Relaxed surfaces of MgWO4 (P2/c)

Miller indices refer to the conventional cell with roughly a = 4.7 Å, b = 5.7 Å, c = 4.9 Å, beta = 90.6°. A slab's termination, or an adsorbate's site, needn't be the most stable one. Unless it was free, the lattice is the bulk crystal's, which may come from another functional.

A (11-1) slab (8 Mg, 32 O and 8 W atoms), relaxed in r2SCAN:
48
Lattice="6.7658 0 0 -3.2138 6.6299 0 0 0 25.7725" pbc="T T F"
O 4.577 3.266 7.465
O 0.36 3.366 7.454
O 2.777 1.24 7.718
Mg 0.833 1.375 8.221
O -2.033 5.724 8.223
O 5.607 0.833 8.278
W -0.677 4.439 8.443
W 4.144 1.922 8.563
Mg 2.759 5.421 8.808
O 0.676 5.434 9.134
O 2.881 3.45 9.428
O -1.128 3.361 9.799
O 1.105 1.535 10.266
O 3.801 1.417 10.417
O 2.923 6.12 10.722
W 2.523 2.875 11.202
Mg 0.889 6.169 11.155
O -1.131 5.741 11.342
O 1.166 4.025 11.473
W 0.732 0.256 11.614
Mg -0.844 3.615 11.756
O 3.871 3.648 12.095
O -0.637 1.7 12.401
O 2.075 1.595 12.546
O 1.139 6.408 13.227
O -2.915 6.303 13.372
O -0.657 4.355 13.678
Mg 4.058 4.388 14.017
W 5.695 1.116 14.158
O 2.047 3.978 14.299
O 4.345 2.262 14.43
Mg 2.324 1.834 14.617
W 0.691 5.128 14.571
O 0.29 1.883 15.051
O -0.588 6.586 15.356
O 2.109 6.467 15.507
O 4.342 4.641 15.973
O 0.333 4.553 16.345
O 2.538 2.569 16.638
Mg 0.455 2.582 16.965
W -0.93 6.081 17.209
W 3.891 3.564 17.329
O 0.821 0.54 17.495
O 5.247 2.279 17.549
Mg 2.38 6.627 17.551
O 3.65 0.132 18.054
O 2.854 4.636 18.319
O -1.364 4.736 18.308

A (111) slab (8 Mg, 32 O and 8 W atoms), relaxed in r2SCAN:
48
Lattice="6.8255 0 0 3.2452 6.6146 0 0 0 26.5603" pbc="T T F"
O 4.266 4.096 7.243
O 4.157 0.532 8.102
O 6.388 2.23 8.184
O 4.067 6.596 8.625
W 5.809 0.654 8.775
O 8.961 5.125 8.783
Mg 7.362 3.899 8.93
W 3.996 4.518 8.864
Mg 2.49 1.072 9.152
O 5.76 4.8 9.52
O 3.61 2.894 9.623
O 7.942 2.521 10.282
O 5.516 0.876 10.513
O 2.85 0.466 11.016
O 3.921 5.295 11.151
Mg 4.108 2.146 11.527
O 7.584 4.905 11.621
W 5.682 5.436 11.648
O 5.722 3.372 11.893
W 7.583 2.846 12.008
Mg 9.141 6.187 12.067
O 2.563 3.034 12.539
O 7.259 1.207 12.658
O 4.586 0.897 13.163
O 5.485 5.717 13.398
O 2.812 5.407 13.902
O 7.508 3.581 14.021
Mg 0.93 0.428 14.493
W 2.488 3.768 14.552
O 4.348 3.243 14.667
W 4.389 1.179 14.912
O 2.487 1.71 14.939
Mg 5.963 4.468 15.033
O 6.15 1.319 15.41
O 7.22 6.149 15.544
O 4.555 5.738 16.047
O 2.129 4.093 16.278
O 6.461 3.721 16.937
O 4.311 1.815 17.04
Mg 7.581 5.542 17.408
Mg 2.708 2.715 17.631
W 6.075 2.096 17.697
O 1.109 1.49 17.777
W 4.262 5.96 17.786
O 6.003 0.018 17.936
O 3.683 4.384 18.376
O 5.914 6.083 18.458
O 5.805 2.519 19.317

A (110) slab (6 Mg, 24 O and 6 W atoms), relaxed in r2SCAN:
36
Lattice="4.9229 0 0 0.0413 7.3677 0 0 0 26.5575" pbc="T T F"
O 3.135 5.614 7.237
O 0.398 6.819 8.475
W 3.809 5.839 8.774
O 4.492 4.119 9.123
O 2.913 0.372 9.187
Mg 3.874 2.128 9.325
O 2.221 5.527 9.948
O 0.739 1.718 9.979
W 1.353 7.345 10.266
Mg 1.202 3.839 10.358
O 4.767 6.475 10.89
O 2.985 2.841 10.99
O 2.033 0.173 11.916
O 0.345 3.865 12.139
W 3.708 2.863 12.645
Mg 3.736 6.632 12.648
O 4.463 1.262 12.812
O 2.79 4.811 12.881
O 2.174 2.557 13.677
O 0.501 6.105 13.746
Mg 1.228 0.736 13.909
W 1.256 4.505 13.913
O 4.619 3.502 14.419
O 2.931 7.195 14.642
O 1.979 4.527 15.568
O 0.197 0.893 15.667
Mg 3.762 3.528 16.2
W 3.611 0.023 16.291
O 2.743 1.841 16.61
O 4.225 5.65 16.578
Mg 1.09 5.24 17.233
O 0.472 3.249 17.435
O 2.051 6.996 17.37
W 1.155 1.529 17.783
O 4.567 0.549 18.082
O 1.83 1.754 19.32

A (12-1) slab (10 Mg, 40 O and 10 W atoms), relaxed in r2SCAN:
60
Lattice="6.7658 0 0 0.3381 8.8776 0 0 0 26.141" pbc="T T F"
O 2.867 6.67 7.335
O 0.189 0.085 7.685
O 5.783 6.364 7.672
O 4.673 8.836 7.805
Mg 0.942 6.961 7.979
W 4.291 7.136 8.283
W 5.981 0.681 9.057
O 4.678 1.991 9.312
O 6.421 4.07 9.549
Mg 2.714 1.387 9.686
O 3.096 8.214 9.667
O 2.407 3.485 9.844
O 4.061 5.965 9.844
O 1.369 6.135 9.802
O 5.931 8.053 9.937
O 0.621 1.312 10.015
Mg 4.456 3.951 10.024
W 1.033 4.435 10.556
W 2.828 7.041 11.146
O 2.911 1.421 11.727
O 6.451 5.569 11.846
O 1.479 8.055 11.783
O 2.408 5.387 11.939
Mg 6.242 7.589 11.861
O 4.674 3.49 12.002
O 0.637 3.332 12.075
O 5.62 0.848 12.191
Mg 0.882 1.3 12.17
O 4.202 7.491 12.204
W 4.263 1.821 12.848
W 6.054 4.439 13.293
O 6.453 7.647 13.937
Mg 2.67 4.96 13.971
O 4.698 5.413 13.95
O 5.644 2.771 14.139
O 2.915 2.928 14.066
O 1.144 0.873 14.202
O 3.866 0.691 14.295
Mg 4.414 7.548 14.28
O 0.641 4.839 14.414
O 2.411 7.082 14.358
W 1.062 8.096 14.995
W 2.519 1.825 15.585
Mg 5.862 2.309 16.118
O 2.931 4.948 16.126
O 4.725 7.085 16.204
O 2.183 0.125 16.339
O 6.257 0.295 16.297
O 1.145 2.775 16.298
Mg 0.838 4.873 16.455
O 0.794 6.924 16.475
O 3.897 2.19 16.593
O 5.639 4.269 16.829
W 4.336 5.579 17.084
W 6.365 8.001 17.858
Mg 2.948 8.176 18.162
O 5.983 6.301 18.336
O 3.363 6.175 18.456
O 4.873 8.773 18.469
O 1.023 8.468 18.806

A (011) slab (6 Mg, 24 O and 6 W atoms), relaxed in r2SCAN:
36
Lattice="4.6848 0 0 -0.0433 7.5213 0 0 0 25.5773" pbc="T T F"
O 3.284 1.442 7.422
Mg 4.554 7.517 7.811
O 1.178 5.993 7.858
O 3.122 3.983 8.264
W 2.483 2.233 8.832
O 1.092 1.064 8.934
W 2.151 5.363 9.191
O 3.511 6.597 9.189
O 1.238 3.599 9.646
O 3.54 1.821 10.182
Mg 4.648 0.057 10.717
O 1.255 6.06 10.683
O 3.304 4.687 11.08
Mg 0.013 3.187 11.23
O 1.123 1.427 11.746
O 3.286 7.215 12.177
W 2.347 5.389 12.497
O 1.086 4.118 12.686
O 3.512 2.326 12.892
W 2.251 1.055 13.08
O 1.269 6.75 13.4
O 3.475 5.017 13.831
Mg 4.585 3.257 14.347
O 1.294 1.757 14.498
O 3.343 0.384 14.894
Mg 4.634 6.386 14.86
O 1.058 4.623 15.395
O 3.36 2.844 15.931
W 2.447 1.081 16.386
O 1.044 7.368 16.389
O 3.506 5.38 16.643
W 2.115 4.21 16.745
O 1.476 2.46 17.313
O 3.42 0.451 17.719
Mg 0.001 6.448 17.767
O 1.314 5.002 18.155

A (11-1) slab (8 Mg, 32 O and 8 W atoms), relaxed in r2SCAN:
48
Lattice="6.7658 0 0 -3.2138 6.6299 0 0 0 27.4395" pbc="T T F"
O 0.229 3.977 7.912
O 4.546 3.323 8.292
O 2.776 1.291 8.608
O 5.614 0.857 9.086
O -2.145 5.794 9.079
Mg 0.876 1.145 9.172
W -0.728 4.588 9.219
W 4.182 1.979 9.406
Mg 2.649 5.428 9.647
O 0.62 5.495 10.046
O 2.874 3.488 10.279
O -1.043 3.307 10.5
O 1.127 1.528 11.121
O 3.829 1.461 11.26
O 2.914 6.141 11.558
W 2.527 2.889 12.048
Mg 0.874 6.197 12.01
O -1.149 5.716 12.166
O 1.161 4.024 12.317
W 0.732 0.244 12.464
Mg -0.859 3.604 12.511
O 3.871 3.659 12.945
O -0.638 1.704 13.225
O 2.081 1.582 13.382
O 1.132 6.42 14.057
O -2.914 6.298 14.214
O -0.657 4.343 14.495
Mg 4.073 4.398 14.929
W 5.696 1.129 14.975
O 2.053 3.979 15.122
O 4.363 2.287 15.274
Mg 2.34 1.806 15.43
W 0.686 5.114 15.392
O 0.3 1.861 15.881
O -0.615 6.541 16.179
O 2.087 6.475 16.319
O 4.257 4.696 16.939
O 0.34 4.515 17.16
O 2.594 2.507 17.393
Mg 0.565 2.575 17.792
W -0.968 6.024 18.034
W 3.941 3.415 18.22
Mg 5.552 0.227 18.267
O 0.813 0.515 18.354
O 5.359 2.209 18.361
O 3.652 0.082 18.831
O -1.332 4.679 19.148
O 2.985 4.026 19.528

A (23-1) slab (16 Mg, 64 O and 16 W atoms), relaxed in r2SCAN:
96
Lattice="8.884 0 0 -3.0082 10.4415 0 0 0 28.1567" pbc="T T F"
O 6.514 2.562 7.089
O 0.009 1.461 8.22
O 6.466 0.086 8.314
W 7.06 1.765 8.484
O 6.024 9.216 8.597
O 3.711 6.758 8.799
Mg 4.058 8.751 8.963
O 5.819 5.053 9.378
Mg 1.154 3.139 9.492
O -0.834 3.408 9.508
O 3.134 4.031 9.547
W 0.681 0.09 9.674
O 2.037 1.389 9.685
O 5.847 2.409 9.897
W 4.153 5.497 9.961
Mg 3.913 1.961 10.208
O 1.126 10.363 10.182
O 8.088 0.619 10.517
O 3.185 8.775 10.795
W 6.854 3.973 10.875
O 5.292 7.158 10.959
O -1.644 9.429 10.959
Mg -1.561 7.407 11.054
O 0.554 7.727 11.066
O -1.01 5.464 11.179
O 3.061 6.134 11.433
O 1.255 3.758 11.543
W 1.471 9.244 11.469
O 5.178 4.453 11.638
Mg 1.077 5.843 11.761
O 3.41 2.183 12.181
O 7.354 2.905 12.236
O 5.577 0.483 12.397
Mg 7.575 0.823 12.417
W 4.165 7.746 12.352
O 0.803 1.208 12.643
O 5.094 9.232 12.731
W 1.739 2.701 12.929
O 0.365 9.954 12.859
O -1.498 7.608 13.071
O 2.473 8.246 13.081
Mg -1.662 9.681 13.064
W 4.443 1.138 13.726
Mg 4.826 4.579 13.653
O 0.636 5.998 13.689
O 4.635 6.621 13.684
O 2.789 4.295 13.848
O 5.357 2.634 14.093
O 6.91 5.026 14.064
O 0.593 3.366 14.308
W -1.06 6.522 14.431
O 7.631 1.039 14.472
O 2.746 1.662 14.467
Mg 7.441 3.081 14.504
O 4.88 0.052 15.086
Mg 2.037 8.421 15.092
O -2.099 9.855 15.075
W 1.643 4.959 15.228
O 0.009 8.147 15.298
O 4.165 8.869 15.426
O 2.579 6.452 15.514
Mg 4.691 6.838 15.74
O 6.689 7.177 15.76
W 5.094 10.355 15.804
O 4.912 4.755 15.921
O -0.028 5.477 15.976
Mg 2.305 1.817 16.396
O 7.089 3.207 16.518
O 2.127 3.902 16.614
O 0.321 1.527 16.723
W -1.097 8.858 16.688
O 4.392 2.196 16.977
Mg 4.943 0.253 17.103
O -0.18 10.375 17.091
O 6.974 0.502 17.198
O 2.018 8.673 17.198
W 5.413 3.687 17.282
O 6.073 9.327 17.361
O 4.178 7.041 17.64
Mg -0.53 5.699 17.949
O -0.752 7.739 17.974
W 8.114 2.163 18.196
O 6.419 5.251 18.26
O 1.345 6.271 18.471
W 2.701 7.57 18.483
O 0.249 3.629 18.61
O 4.216 4.252 18.649
Mg 2.229 4.521 18.664
O 6.448 2.607 18.779
Mg 5.2 9.351 19.194
O 8.556 0.902 19.357
O 3.234 8.885 19.56
W 5.207 5.895 19.672
O 5.8 7.574 19.843
O 3.373 6.199 19.937
O 5.752 5.098 21.067

A (221) slab (14 Mg, 56 O and 14 W atoms), relaxed in r2SCAN:
84
Lattice="7.3678 0 0 -3.0339 10.5116 0 0 0 28.8584" pbc="T T F"
O 2.552 10.145 7.192
O 0.331 0.525 8.923
W 2.795 10.105 8.869
O 2.577 5.589 8.989
O 1.774 2.641 9.081
O 3.765 8.587 9.156
O 5.543 1.546 9.332
O -0.709 3.97 9.371
Mg -0.933 10.222 9.444
O 1.079 9.616 9.477
W 0.075 2.38 9.596
Mg 3.751 2.395 9.742
W 2.813 5.547 10.669
O 4.706 6.447 10.702
O -1.314 8.77 10.687
O 2.79 0.984 10.826
Mg -0.912 5.382 10.849
O 3.833 3.947 10.877
O 2.485 7.4 11.177
W 4.338 8.318 11.176
Mg 0.777 8.483 11.222
O 3.461 9.943 11.23
O 1.174 4.97 11.251
O 0.177 2.236 11.365
O -0.189 6.962 12.368
O 4.753 1.897 12.463
O 6.056 4.296 12.469
W 2.882 0.934 12.633
Mg 6.555 0.916 12.613
O 0.851 9.832 12.658
Mg 0.716 3.709 12.829
O 3.465 5.317 12.925
O 2.537 2.763 13.016
W 4.415 3.745 12.976
O 4.507 8.171 12.968
O 1.268 0.296 13.053
O -0.202 2.329 14.113
O 0.846 5.184 14.242
W -0.124 6.827 14.151
O 1.781 7.773 14.182
O 3.06 10.193 14.222
Mg 3.621 6.855 14.265
O 3.515 0.705 14.616
O -1.733 6.208 14.637
Mg -2.294 9.546 14.594
O 4.564 3.56 14.745
O -0.453 8.627 14.677
W 1.452 9.573 14.707
O 1.825 3.126 15.842
O 3.093 5.594 15.806
O 0.896 0.572 15.934
W -0.053 2.144 15.882
O 4.189 8.229 15.891
Mg 3.646 2.18 16.029
W 1.479 4.956 16.225
Mg 5.174 4.973 16.246
O 0.476 6.569 16.201
O 5.673 1.593 16.39
O -0.392 3.992 16.395
O 1.517 9.439 16.491
O 4.185 3.653 17.494
O 3.188 0.92 17.607
O 5.234 6.457 17.628
Mg 0.55 7.918 17.636
W 4.357 8.083 17.682
O -1.158 9.001 17.682
Mg 5.273 0.508 18.01
O 0.528 1.942 17.981
O 1.571 4.905 18.032
W 1.549 0.342 18.19
O 2.641 7.631 18.172
O 3.989 9.954 18.157
Mg 0.61 3.494 19.116
W 4.287 3.51 19.262
Mg 2.261 6.178 19.414
O 0.248 6.785 19.381
O 5.07 1.919 19.487
O -1.182 4.343 19.526
O 4.93 7.814 19.703
O 2.588 3.248 19.777
O 1.784 0.3 19.869
O 4.031 5.364 19.935
W -1.468 6.296 19.989
O -1.224 6.255 21.666

A (231) slab (16 Mg, 64 O and 16 W atoms), relaxed in r2SCAN:
96
Lattice="8.8382 0 0 2.9779 10.5276 0 0 0 28.9643" pbc="T T F"
O 8.608 0.037 7.101
O 8.612 6.998 8.613
W 8.494 0.039 8.794
O 6.818 0.562 9.173
O 9.177 1.898 9.277
O 2.561 8.784 9.272
O 4.638 10.458 9.362
O 3.868 1.202 9.827
O 2.312 3.523 9.802
W 2.193 1.748 10.038
Mg 8.015 3.244 9.995
O 6.053 3.25 10.218
Mg 5.417 8.857 10.179
W 8.508 6.933 10.3
Mg 5.434 0.094 10.492
O 8.445 5.055 10.618
O 6.694 7.292 10.551
O 10.505 6.677 10.79
O 9.126 8.705 10.818
Mg 2.528 4.923 11.231
O 4.076 7.898 11.26
W 11.16 8.484 11.292
O 11.349 10.301 11.312
O 6.44 9.783 11.631
O 1.817 1.666 11.784
W 5.718 3.096 11.939
O 3.973 3.49 12.027
O 5.748 1.222 12.109
O 7.912 2.913 12.087
Mg 5.472 6.632 12.134
O 6.366 4.843 12.441
Mg 8.882 1.145 12.701
O 1.326 4.269 12.667
O 8.48 6.532 12.68
W 8.422 4.72 12.797
O 3.645 5.893 12.958
O 10.821 8.371 13.076
Mg 2.645 2.727 13.428
W 6.076 9.785 13.379
O 6.033 7.876 13.526
O 4.318 10.092 13.482
O 8.168 9.596 13.768
O 3.687 0.995 13.874
O 5.837 2.699 14.042
O 7.53 0.457 14.093
Mg 9.17 7.842 14.15
W 5.78 0.803 14.249
O 0.954 2.14 14.414
O 8.143 4.534 14.55
W 3.317 5.87 14.716
Mg 2.905 9.359 14.814
O 3.26 3.975 14.922
O 10.405 6.216 14.871
O 5.41 5.678 15.091
O 3.907 7.605 15.196
O 6.041 9.325 15.438
Mg 6.452 3.946 15.536
O 7.757 7.11 15.482
W 5.999 7.417 15.585
O 10.092 8.83 15.889
O 5.452 0.781 16.006
W 0.675 1.953 16.167
O 0.617 0.141 16.284
O 7.771 2.405 16.298
Mg 9.053 5.529 16.263
O 2.731 1.831 16.523
Mg 3.625 0.042 16.831
O 5.124 3.183 16.937
O 1.185 3.761 16.877
O 3.349 5.451 16.855
W 3.379 3.578 17.025
O 7.28 5.007 17.18
O 5.635 7.418 17.333
Mg 6.569 1.75 17.733
O 9.564 6.9 17.653
W 9.753 8.717 17.672
O 7.999 9.303 17.705
O 2.948 8.496 18.146
O 10.408 10.524 18.175
O 0.652 1.618 18.346
O 5.381 9.909 18.414
Mg 3.663 6.58 18.472
O 3.044 3.424 18.747
W 3.567 10.269 18.665
Mg 6.658 8.344 18.786
W 6.904 4.925 18.926
Mg 1.082 3.429 18.969
O 5.229 5.471 19.138
O 6.785 3.15 19.162
O 7.437 6.743 19.602
O 8.758 4.775 19.687
O 9.514 8.417 19.692
O 2.279 6.112 19.791
W 9.441 6.634 20.17
O 3.463 10.203 20.351
O 9.327 6.636 21.863

A (101) slab (8 Mg, 32 O and 8 W atoms), relaxed in r2SCAN:
48
Lattice="5.6866 0 0 0 6.8255 0 0 0 29.3194" pbc="T T F"
O 4.65 0.731 7.407
O 3.425 2.915 8.414
W 3.796 1.198 8.816
Mg 4.299 4.566 8.956
O 3.17 6.108 9.009
O 0.386 5.567 9.077
O 1.995 1.113 9.887
O 5 1.371 10.14
W 1.6 6.041 10.246
Mg 0.919 2.657 10.574
O 2.151 4.271 10.681
O 4.903 3.946 10.791
O 3.409 6.125 11.758
O 0.673 6.405 11.762
Mg 4.647 0.89 12.118
W 3.804 4.367 12.168
O 3.359 2.477 12.441
O 0.613 2.203 12.5
O 2.186 4.352 13.452
O 4.944 4.595 13.521
W 1.796 2.489 13.804
Mg 0.934 5.945 13.756
O 4.945 0.408 14.104
O 2.211 0.686 14.153
O 3.475 2.559 15.167
O 0.741 2.837 15.216
W 3.89 0.756 15.515
Mg 4.752 4.126 15.563
O 0.743 5.476 15.799
O 3.501 5.719 15.867
O 5.074 1.043 16.82
O 2.328 0.769 16.878
Mg 1.039 2.355 17.202
W 1.882 5.704 17.151
O 5.014 3.665 17.557
O 2.278 3.946 17.561
O 0.783 6.125 18.529
O 3.536 5.8 18.639
Mg 4.768 0.588 18.746
W 4.087 4.029 19.074
O 0.687 1.874 19.18
O 3.691 2.132 19.433
O 5.301 4.504 20.243
O 2.517 3.962 20.311
Mg 1.388 5.504 20.363
W 1.891 2.047 20.503
O 2.262 0.33 20.905
O 1.037 2.515 21.912

A (102) slab (10 Mg, 40 O and 10 W atoms), relaxed in r2SCAN:
60
Lattice="5.6866 0 0 0 10.6224 0 0 0 28.0181" pbc="T T F"
O 3.607 0.034 7.203
W 3.148 0.264 8.826
O 2.421 1.93 8.879
O 2.99 8.885 9.439
O 0.115 7.963 9.527
O 1.311 10.472 9.454
Mg 0.58 1.706 9.614
O 5.069 3.256 9.644
O 3.388 5.362 9.845
O 4.605 0.54 9.856
Mg 3.939 7.25 9.981
W 1.3 8.85 10.461
W 3.919 3.939 10.794
O 2.139 7.418 11.395
O 0.65 1.868 11.7
O 3.417 2.249 11.662
O 4.835 7.201 11.789
Mg 4.633 0.607 11.886
O 2.136 4.264 11.905
Mg 0.911 5.897 11.927
O 0.557 9.718 11.865
O 5.004 4.609 12.028
O 3.404 9.63 12.067
W 1.793 2.6 12.86
W 3.809 8.133 12.97
O 2.232 1.02 13.788
O 4.957 0.775 13.922
O 0.662 6.071 13.89
O 3.453 6.359 13.901
Mg 0.986 10.02 13.89
O 0.729 3.376 14.096
Mg 4.701 4.754 14.128
O 2.233 8.415 14.117
O 5.025 8.703 14.128
O 3.454 3.131 14.23
W 1.878 6.641 15.048
W 3.894 1.551 15.158
O 2.282 5.144 15.951
O 0.682 10.165 15.99
Mg 1.054 3.544 16.132
Mg 4.775 8.877 16.092
O 3.55 10.51 16.114
O 5.13 5.056 16.153
O 0.852 7.573 16.229
O 5.036 2.284 16.318
O 2.269 1.903 16.356
O 3.547 7.356 16.624
W 1.767 0.213 17.224
W 4.387 5.923 17.557
Mg 1.747 7.524 18.037
O 1.082 3.612 18.163
O 2.299 9.412 18.174
O 0.618 0.896 18.374
Mg 5.107 2.446 18.404
O 5.572 6.81 18.491
O 4.376 4.302 18.564
O 2.697 5.889 18.579
O 3.265 2.222 19.139
W 2.538 3.887 19.192
O 2.08 4.117 20.816
